Relaxed structures: I4/mmm In(110) on Cmcm BaPd(010)

9 cells of In(110) on 5 of BaPd(010), with [1-1-1] along [201]; the film is strained by +3.1% and −1.1% in the plane and −1.7% along its normal. The learned potential PET-MAD placed the film on the substrate, for up to three pairs of terminations. DFT then relaxed up to 6 Å on each side of the interface, with the rest of the substrate held and the rest of the film rigid, and the same atoms of each slab alone.

The interface (Ba20In45Pd20), relaxed in r2SCAN+rVV10:
85
Lattice="-8.7894 4.611 0 -4.3947 -9.2219 0 0 0 34.56" pbc="T T F"
Ba -6.592 -8.062 6.73
Ba -10.986 -3.451 6.73
Ba -6.592 -3.451 6.73
Ba -2.197 -3.451 6.73
Ba -6.592 1.16 6.73
Pd -8.793 -5.755 7.71
Pd -4.398 -5.755 7.71
Pd -8.793 -1.143 7.71
Pd -4.398 -1.143 7.71
Pd -8.793 3.467 7.71
Pd -4.391 -8.062 9.21
Pd -8.786 -3.451 9.21
Pd -4.391 -3.451 9.21
Pd -8.786 1.16 9.21
Pd -4.392 1.16 9.21
Ba -10.989 -5.76 10.049
Ba -6.594 -5.76 10.049
Ba -10.989 -1.149 10.049
Ba -6.594 -1.149 10.049
Ba -2.2 -1.149 10.049
Ba -4.399 -8.038 12.631
Ba -8.791 -3.533 12.601
Ba -4.398 -3.459 12.608
Ba -4.362 1.131 12.607
Ba -8.79 1.204 12.56
Pd -6.532 -1.157 13.373
Pd -11.09 -1.12 13.379
Pd -6.56 3.425 13.442
Pd -6.574 -5.806 13.498
Pd -2.179 -1.144 13.459
Pd -6.641 -3.476 14.955
Pd -10.982 -3.446 14.976
Pd -2.199 -3.413 15.039
Pd -6.594 1.1 15.018
Pd -6.528 -8.095 15.077
Ba -8.87 -1.103 15.575
Ba -8.659 3.51 15.938
Ba -8.795 -5.992 16.038
Ba -4.351 -1.217 16.012
Ba -4.432 -5.63 16.178
In -10.572 -3.334 17.639
In -7.103 -3.235 17.615
In -6.857 0.781 17.733
In -1.923 -3.511 17.777
In -2.112 1.074 17.784
In -8.912 -1.127 19.143
In -6.682 3.379 19.235
In -4.663 -2.936 19.255
In -6.616 -5.628 19.423
In -0.996 -1.208 19.38
In -4.529 0.495 19.525
In -3.033 -5.048 20.634
In -4.918 -7.777 20.703
In -10.64 -3.24 20.721
In -8.345 1.213 20.995
In -7.285 -2.951 21.08
In -8.876 -6.171 21.282
In -3.128 -1.49 21.386
In -3.76 -6.895 23.412
In -6.689 -5.358 23.412
In -9.619 -3.821 23.412
In -2.295 -3.821 23.412
In -5.225 -2.284 23.412
In -8.154 -0.747 23.412
In -0.83 -0.747 23.412
In -3.76 0.79 23.412
In -6.689 2.327 23.412
In -5.959 -7.67 25.703
In -8.888 -6.133 25.703
In -11.818 -4.596 25.703
In -4.494 -4.596 25.703
In -7.423 -3.059 25.703
In -10.353 -1.522 25.703
In -3.029 -1.522 25.703
In -5.959 0.015 25.703
In -8.888 1.552 25.703
In -3.761 -6.898 28.018
In -6.691 -5.361 28.018
In -9.621 -3.824 28.018
In -2.296 -3.824 28.018
In -5.226 -2.287 28.018
In -8.156 -0.75 28.018
In -0.831 -0.75 28.018
In -3.761 0.787 28.018
In -6.691 2.324 28.018

The strained slab of I4/mmm In(110) alone (In45), relaxed in r2SCAN+rVV10:
45
Lattice="-8.7894 4.611 0 -4.3947 -9.2219 0 0 0 22.4" pbc="T T F"
In -3.549 -6.945 6.364
In -6.478 -5.408 6.364
In -9.408 -3.871 6.364
In -2.084 -3.871 6.364
In -5.013 -2.334 6.364
In -7.943 -0.797 6.364
In -0.619 -0.797 6.364
In -3.549 0.74 6.364
In -6.478 2.277 6.364
In -5.745 -7.715 8.795
In -8.675 -6.178 8.795
In -11.604 -4.641 8.795
In -4.28 -4.641 8.795
In -7.21 -3.104 8.795
In -10.14 -1.567 8.795
In -2.815 -1.567 8.795
In -5.745 -0.03 8.795
In -8.675 1.507 8.795
In -3.547 -6.946 11.2
In -6.477 -5.409 11.2
In -9.406 -3.872 11.2
In -2.082 -3.872 11.2
In -5.012 -2.335 11.2
In -7.941 -0.798 11.2
In -0.617 -0.798 11.2
In -3.547 0.739 11.2
In -6.477 2.276 11.2
In -5.746 -7.721 13.491
In -8.675 -6.184 13.491
In -11.605 -4.647 13.491
In -4.281 -4.647 13.491
In -7.21 -3.11 13.491
In -10.14 -1.573 13.491
In -2.816 -1.573 13.491
In -5.746 -0.036 13.491
In -8.675 1.501 13.491
In -3.548 -6.949 15.806
In -6.478 -5.412 15.806
In -9.408 -3.875 15.806
In -2.083 -3.875 15.806
In -5.013 -2.338 15.806
In -7.943 -0.801 15.806
In -0.619 -0.801 15.806
In -3.548 0.736 15.806
In -6.478 2.273 15.806
